Relaxed structures: Im-3m Mo(100) on Fm-3m TaC(100)

5 cells of Mo(100) on 5 of TaC(100), with [021] along [01-3]; the film is strained by +0.1% and +0.1% in the plane and +0.1% along its normal. The learned potential PET-MAD placed the film on the substrate, for up to three pairs of terminations. DFT then relaxed up to 6 Å on each side of the interface, with the rest of the substrate held and the rest of the film rigid, and the same atoms of each slab alone.

The interface (C30Mo40Ta30), relaxed in r2SCAN+rVV10:
100
Lattice="3.1504 6.3008 0 -6.3008 3.1504 0 0 0 38.4" pbc="T T F"
C -6.297 3.153 7.117
C -3.147 3.153 7.117
C 0.004 3.153 7.117
C -3.147 6.303 7.117
C 0.004 6.303 7.117
Ta -1.571 1.579 7.339
Ta -4.721 4.73 7.339
Ta -1.571 4.73 7.339
Ta 1.579 4.73 7.339
Ta -1.571 7.88 7.339
C -1.575 1.576 9.397
C -4.725 4.726 9.397
C -1.575 4.726 9.397
C 1.576 4.726 9.397
C -1.574 7.876 9.397
Ta 0 0 9.476
Ta -3.15 3.15 9.476
Ta 0 3.15 9.476
Ta -3.15 6.301 9.476
Ta 0 6.301 9.476
C 0 0 11.648
Ta -1.575 1.575 11.648
C -3.15 3.15 11.648
C 0 3.15 11.648
Ta -4.726 4.726 11.648
Ta -1.575 4.726 11.648
Ta 1.575 4.726 11.648
C -3.15 6.301 11.648
C 0 6.301 11.648
Ta -1.575 7.876 11.648
C -1.58 1.574 13.858
Ta -6.3 3.15 13.884
Ta -3.151 3.151 13.881
Ta -0.002 3.151 13.884
C -4.721 4.727 13.858
C -1.576 4.729 13.879
C 1.575 4.726 13.879
Ta -3.147 6.304 13.878
Ta -0.004 6.298 13.878
C -1.575 7.873 13.878
Ta -1.595 1.565 16.066
C -6.296 3.149 16.052
C -3.151 3.151 16.076
C -0.005 3.151 16.052
Ta -4.706 4.736 16.066
Ta -1.562 4.748 16.11
Ta 1.574 4.726 16.115
C -3.155 6.302 16.1
C 0.004 6.3 16.1
Ta -1.589 7.854 16.11
Ta 0.036 0.079 18.156
Ta -0.037 3.071 18.156
Ta -3.152 3.151 18.175
C -1.587 1.593 18.343
C -4.715 4.709 18.342
Ta -3.22 6.307 18.266
Ta 0.068 6.298 18.267
C -1.538 4.747 18.548
C -1.611 7.855 18.538
C 1.573 4.725 18.562
Mo -2.075 1.872 20.488
Mo 0.315 4.172 20.471
Mo -4.237 4.437 20.489
Mo -1.58 6.308 20.473
Mo -3.492 8.439 20.474
Mo -0.008 1.581 21.97
Mo -4.39 2.223 21.987
Mo -1.929 4.09 21.988
Mo 0.641 6.051 22.027
Mo -3.809 6.562 22.028
Mo -2.209 1.906 23.612
Mo 0.299 3.792 23.584
Mo -4.11 4.406 23.613
Mo 2.833 5.67 23.585
Mo -1.585 6.307 23.602
Mo -0.009 1.581 25.117
Mo -1.901 4.109 25.122
Mo 0.631 5.995 25.134
Mo -3.8 6.618 25.134
Mo -1.267 8.503 25.122
Mo -2.215 1.896 26.728
Mo 0.306 3.786 26.728
Mo -4.105 4.416 26.728
Mo 2.826 5.676 26.728
Mo -1.585 6.307 26.728
Mo -0.009 1.582 28.26
Mo -4.419 2.212 28.26
Mo -1.899 4.102 28.26
Mo 0.621 5.993 28.26
Mo -3.789 6.623 28.26
Mo -2.212 1.896 29.92
Mo 0.309 3.786 29.92
Mo -4.102 4.416 29.92
Mo 2.829 5.676 29.92
Mo -1.581 6.306 29.92
Mo 0 1.583 31.272
Mo -4.411 2.213 31.272
Mo -1.891 4.103 31.272
Mo 0.63 5.993 31.272
Mo -3.781 6.623 31.272

The strained slab of Im-3m Mo(100) alone (Mo40), relaxed in r2SCAN+rVV10:
40
Lattice="3.1504 6.3008 0 -6.3008 3.1504 0 0 0 24" pbc="T T F"
Mo -2.22 1.907 6.673
Mo 0.301 3.797 6.673
Mo -4.11 4.427 6.673
Mo 2.821 5.687 6.673
Mo -1.589 6.317 6.673
Mo -0.017 1.591 8.009
Mo -4.428 2.221 8.009
Mo -1.908 4.111 8.009
Mo 0.613 6.002 8.009
Mo -3.798 6.632 8.009
Mo -2.223 1.907 9.688
Mo 0.297 3.797 9.688
Mo -4.114 4.427 9.688
Mo 2.817 5.687 9.688
Mo -1.593 6.317 9.688
Mo -0.018 1.591 11.177
Mo -4.428 2.221 11.177
Mo -1.908 4.111 11.177
Mo 0.612 6.002 11.177
Mo -3.798 6.632 11.177
Mo -2.223 1.906 12.799
Mo 0.297 3.796 12.799
Mo -4.113 4.426 12.799
Mo 2.818 5.687 12.799
Mo -1.593 6.317 12.799
Mo -0.017 1.592 14.331
Mo -4.428 2.222 14.331
Mo -1.907 4.113 14.331
Mo 0.613 6.003 14.331
Mo -3.798 6.633 14.331
Mo -2.22 1.906 15.99
Mo 0.3 3.796 15.99
Mo -4.11 4.426 15.99
Mo 2.821 5.686 15.99
Mo -1.59 6.316 15.99
Mo -0.009 1.593 17.342
Mo -4.419 2.223 17.342
Mo -1.899 4.113 17.342
Mo 0.621 6.003 17.342
Mo -3.789 6.633 17.342
